Relaxed structures: I4/mmm ZrH2(112) on P63mc AlN(11-20)

5 cells of ZrH2(112) on 3 of AlN(11-20), with [1-10] along [0001]; the film is strained by +0.2% and −3.2% in the plane and +1.3% along its normal. The learned potential PET-MAD placed the film on the substrate, for up to three pairs of terminations. DFT then relaxed up to 6 Å on each side of the interface, with the rest of the substrate held and the rest of the film rigid, and the same atoms of each slab alone.

The interface (72 Al, 70 H, 72 N and 35 Zr atoms), relaxed in r2SCAN+rVV10:
249
Lattice="4.9718 0 0 0 16.1163 0 0 0 43.2" pbc="T T F"
N 3.107 0.896 6.92
N 0.623 4.478 6.921
N 3.107 6.269 6.92
N 0.623 9.85 6.921
N 3.107 11.641 6.92
N 0.623 15.223 6.921
Al 4.869 0.734 7.092
Al 2.385 4.64 7.088
Al 4.869 6.106 7.092
Al 2.385 10.012 7.088
Al 4.869 11.478 7.092
Al 2.385 15.384 7.088
N 0.591 1.79 8.441
Al 2.488 1.804 8.404
Al 0.001 3.568 8.403
N 3.077 3.582 8.439
N 0.591 7.162 8.441
Al 2.488 7.176 8.404
Al 0.001 8.94 8.403
N 3.077 8.954 8.439
N 0.591 12.534 8.441
Al 2.488 12.548 8.404
Al 0.001 14.312 8.403
N 3.077 14.327 8.439
N 3.063 0.905 9.996
Al 4.963 0.891 10.015
N 0.577 4.468 9.996
Al 2.478 4.482 10.014
N 3.063 6.277 9.996
Al 4.963 6.263 10.015
N 0.577 9.84 9.996
Al 2.478 9.854 10.014
N 3.063 11.649 9.996
Al 4.963 11.635 10.015
N 0.577 15.212 9.996
Al 2.478 15.226 10.014
N 0.582 1.79 11.549
N 3.068 3.582 11.548
N 0.582 7.162 11.549
N 3.068 8.954 11.548
N 0.582 12.534 11.549
N 3.068 14.326 11.548
Al 2.478 1.794 11.551
Al 4.963 3.579 11.55
Al 2.478 7.166 11.551
Al 4.963 8.951 11.55
Al 2.478 12.538 11.551
Al 4.963 14.323 11.55
N 3.066 0.895 13.097
Al 4.963 0.895 13.097
N 0.58 4.477 13.097
Al 2.478 4.477 13.097
N 3.066 6.267 13.097
Al 4.963 6.267 13.097
N 0.58 9.849 13.097
Al 2.478 9.849 13.097
N 3.066 11.64 13.097
Al 4.963 11.64 13.097
N 0.58 15.221 13.097
Al 2.478 15.221 13.097
N 0.58 1.791 14.648
Al 2.478 1.791 14.648
N 3.066 3.581 14.648
Al 4.963 3.581 14.648
N 0.58 7.163 14.648
Al 2.478 7.163 14.648
N 3.066 8.954 14.648
Al 4.963 8.954 14.648
N 0.58 12.535 14.648
Al 2.478 12.535 14.648
N 3.066 14.326 14.648
Al 4.963 14.326 14.648
N 3.066 0.895 16.199
Al 4.963 0.895 16.199
N 0.58 4.477 16.199
Al 2.478 4.477 16.199
N 3.066 6.267 16.199
Al 4.963 6.267 16.199
N 0.58 9.849 16.199
Al 2.478 9.849 16.199
N 3.066 11.64 16.199
Al 4.963 11.64 16.199
N 0.58 15.221 16.199
Al 2.478 15.221 16.199
N 0.58 1.791 17.75
Al 2.478 1.791 17.75
N 3.066 3.581 17.75
Al 4.963 3.581 17.75
N 0.58 7.163 17.75
Al 2.478 7.163 17.75
N 3.066 8.954 17.75
Al 4.963 8.954 17.75
N 0.58 12.535 17.75
Al 2.478 12.535 17.75
N 3.066 14.326 17.75
Al 4.963 14.326 17.75
N 3.072 0.901 19.293
Al 4.969 0.896 19.307
N 0.579 4.481 19.302
Al 2.477 4.481 19.307
N 3.069 6.272 19.306
Al 4.969 6.274 19.314
N 0.586 9.837 19.317
Al 2.485 9.84 19.308
Al 0.001 11.632 19.308
N 3.077 11.627 19.279
N 0.585 15.224 19.295
Al 2.48 15.227 19.293
Al 2.486 1.809 20.826
Al 2.493 12.539 20.803
N 3.074 14.323 20.823
Al 4.97 14.322 20.848
N 0.591 1.802 20.854
N 3.058 3.604 20.869
Al 4.958 3.59 20.855
N 0.591 7.154 20.879
Al 2.489 7.162 20.859
N 3.076 8.949 20.865
Al 0.005 8.954 20.891
N 0.6 12.527 20.856
N 3.118 0.867 22.348
N 3.124 11.621 22.325
Al 0.034 0.901 22.43
N 0.554 4.465 22.423
N 3.096 6.28 22.431
Al 2.494 9.863 22.415
N 0.591 15.246 22.378
Al 2.478 15.209 22.391
Al 2.45 4.485 22.463
Al 0.02 6.255 22.455
N 0.597 9.841 22.467
Al 0.042 11.646 22.46
Al 2.515 12.616 23.713
Al 2.507 1.817 23.767
Al 4.835 3.531 23.911
Al 2.534 7.316 23.872
N 0.67 12.627 23.93
N 3.059 14.336 23.896
Al 4.904 14.361 23.932
N 0.675 1.792 23.977
N 3.009 3.534 23.954
N 0.667 7.122 23.991
N 3.073 9.07 23.995
Al 4.939 8.912 24.063
H 0.353 4.564 25.314
H 2.827 11.795 25.347
H 2.877 1.509 25.702
Zr 1.369 0.068 25.9
Zr 1.89 9.96 25.853
Zr 1.63 3.206 26.021
H 0.004 14.636 25.962
H 2.602 5.005 26.127
Zr 1.128 6.444 26.074
H 0.242 8.345 26.13
Zr 1.377 13.126 26.11
H 2.508 8.071 26.234
H 0.336 11.321 26.157
H 0.282 1.728 26.304
H 2.611 14.677 26.313
H 0.275 0.129 27.738
H 2.63 0.157 27.73
Zr 3.952 1.728 27.738
H 0.267 3.37 27.721
Zr 3.895 4.963 27.722
H 2.574 6.577 27.737
Zr 3.932 8.196 27.746
H 0.303 9.792 27.731
Zr 3.961 11.374 27.693
H 2.668 3.327 27.781
H 2.652 9.814 27.769
H 0.241 13.037 27.805
H 2.671 13.027 27.779
Zr 3.944 14.656 27.769
H 0.192 6.588 27.854
H 0.147 5.029 29.448
H 2.751 11.483 29.438
Zr 1.454 0.199 29.482
H 0.161 1.83 29.46
H 2.726 1.825 29.469
Zr 1.453 3.43 29.472
H 2.745 5.06 29.46
Zr 1.425 6.646 29.498
H 2.717 8.25 29.464
H 0.157 8.276 29.461
Zr 1.457 9.864 29.461
H 0.154 11.475 29.452
Zr 1.452 13.069 29.516
H 0.186 14.706 29.481
H 2.724 14.706 29.488
H 0.236 0.314 31.171
H 2.662 0.315 31.17
Zr 3.935 1.927 31.17
H 0.236 3.537 31.171
H 2.662 3.538 31.17
Zr 3.935 5.151 31.17
H 0.236 6.761 31.171
H 2.662 6.761 31.17
Zr 3.935 8.374 31.17
H 0.236 9.984 31.171
H 2.662 9.985 31.17
Zr 3.935 11.597 31.17
H 0.236 13.207 31.171
H 2.662 13.208 31.17
Zr 3.935 14.82 31.17
Zr 1.452 0.443 32.811
H 0.157 2.053 32.847
H 2.748 2.053 32.85
Zr 1.452 3.667 32.811
H 0.157 5.277 32.847
H 2.748 5.276 32.85
Zr 1.452 6.89 32.811
H 0.157 8.5 32.847
H 2.748 8.499 32.85
Zr 1.452 10.113 32.811
H 0.157 11.723 32.847
H 2.748 11.722 32.85
Zr 1.452 13.336 32.811
H 0.157 14.946 32.847
H 2.748 14.946 32.85
H 0.204 0.55 34.475
H 2.712 0.549 34.467
H 0.204 3.773 34.475
H 2.712 3.772 34.467
H 0.204 6.996 34.475
H 2.712 6.995 34.467
H 0.204 10.219 34.475
H 2.712 10.219 34.467
H 0.204 13.443 34.475
H 2.712 13.442 34.467
Zr 3.943 2.16 34.594
Zr 3.943 5.383 34.594
Zr 3.943 8.607 34.594
Zr 3.943 11.83 34.594
Zr 3.943 15.053 34.594
Zr 1.462 0.608 35.947
Zr 1.462 3.832 35.947
Zr 1.462 7.055 35.947
Zr 1.462 10.278 35.947
Zr 1.462 13.501 35.947
H 0.243 2.215 36.329
H 2.683 2.213 36.337
H 0.243 5.439 36.329
H 2.683 5.437 36.337
H 0.243 8.662 36.329
H 2.683 8.66 36.337
H 0.243 11.885 36.329
H 2.683 11.883 36.337
H 0.243 15.108 36.329
H 2.683 15.106 36.337

The strained slab of I4/mmm ZrH2(112) alone (70 H and 35 Zr atoms), relaxed in r2SCAN+rVV10:
105
Lattice="4.9718 0 0 0 16.1163 0 0 0 24" pbc="T T F"
H 0.258 1.617 6.878
H 2.731 1.618 6.878
H 0.258 4.841 6.878
H 2.731 4.841 6.878
H 0.258 8.064 6.878
H 2.731 8.064 6.878
H 0.258 11.287 6.878
H 2.731 11.287 6.878
H 0.258 14.51 6.878
H 2.731 14.511 6.878
Zr 1.495 3.216 7.18
Zr 1.495 6.439 7.18
Zr 1.495 9.663 7.18
Zr 1.495 12.886 7.18
Zr 1.495 16.109 7.18
Zr 3.98 1.7 8.566
Zr 3.98 4.923 8.566
Zr 3.98 8.146 8.566
Zr 3.98 11.369 8.566
Zr 3.98 14.593 8.566
H 0.253 0.089 8.685
H 2.736 0.089 8.686
H 0.253 3.312 8.685
H 2.736 3.312 8.686
H 0.253 6.535 8.685
H 2.736 6.535 8.686
H 0.253 9.759 8.685
H 2.736 9.759 8.686
H 0.253 12.982 8.685
H 2.736 12.982 8.686
H 0.19 1.824 10.316
H 2.8 1.824 10.316
H 0.19 5.047 10.316
H 2.8 5.047 10.316
H 0.19 8.271 10.316
H 2.8 8.271 10.316
H 0.19 11.494 10.316
H 2.8 11.494 10.316
H 0.19 14.717 10.316
H 2.8 14.717 10.316
Zr 1.494 0.217 10.351
Zr 1.494 3.441 10.351
Zr 1.494 6.664 10.351
Zr 1.494 9.887 10.351
Zr 1.494 13.11 10.351
H 0.282 0.326 12.005
H 2.708 0.326 12.005
Zr 3.981 1.939 12.004
H 0.282 3.549 12.005
H 2.708 3.55 12.005
Zr 3.981 5.162 12.004
H 0.282 6.772 12.005
H 2.708 6.773 12.005
Zr 3.981 8.385 12.004
H 0.282 9.995 12.005
H 2.708 9.996 12.005
Zr 3.981 11.609 12.004
H 0.282 13.219 12.005
H 2.708 13.219 12.005
Zr 3.981 14.832 12.004
Zr 1.498 0.455 13.646
Zr 1.498 3.678 13.646
Zr 1.498 6.901 13.646
Zr 1.498 10.125 13.646
Zr 1.498 13.348 13.646
H 0.202 2.065 13.682
H 2.794 2.064 13.684
H 0.202 5.288 13.682
H 2.794 5.287 13.684
H 0.202 8.511 13.682
H 2.794 8.511 13.684
H 0.202 11.735 13.682
H 2.794 11.734 13.684
H 0.202 14.958 13.682
H 2.794 14.957 13.684
H 0.25 0.561 15.309
H 2.758 0.56 15.302
H 0.25 3.784 15.309
H 2.758 3.784 15.302
H 0.25 7.008 15.309
H 2.758 7.007 15.302
H 0.25 10.231 15.309
H 2.758 10.23 15.302
H 0.25 13.454 15.309
H 2.758 13.453 15.302
Zr 3.989 2.171 15.428
Zr 3.989 5.395 15.428
Zr 3.989 8.618 15.428
Zr 3.989 11.841 15.428
Zr 3.989 15.065 15.428
Zr 1.508 0.62 16.781
Zr 1.508 3.843 16.781
Zr 1.508 7.066 16.781
Zr 1.508 10.29 16.781
Zr 1.508 13.513 16.781
H 0.288 2.227 17.164
H 2.729 2.225 17.171
H 2.729 5.448 17.171
H 0.288 5.45 17.164
H 0.288 8.673 17.164
H 2.729 8.671 17.171
H 0.288 11.897 17.164
H 2.729 11.895 17.171
H 0.288 15.12 17.164
H 2.729 15.118 17.171
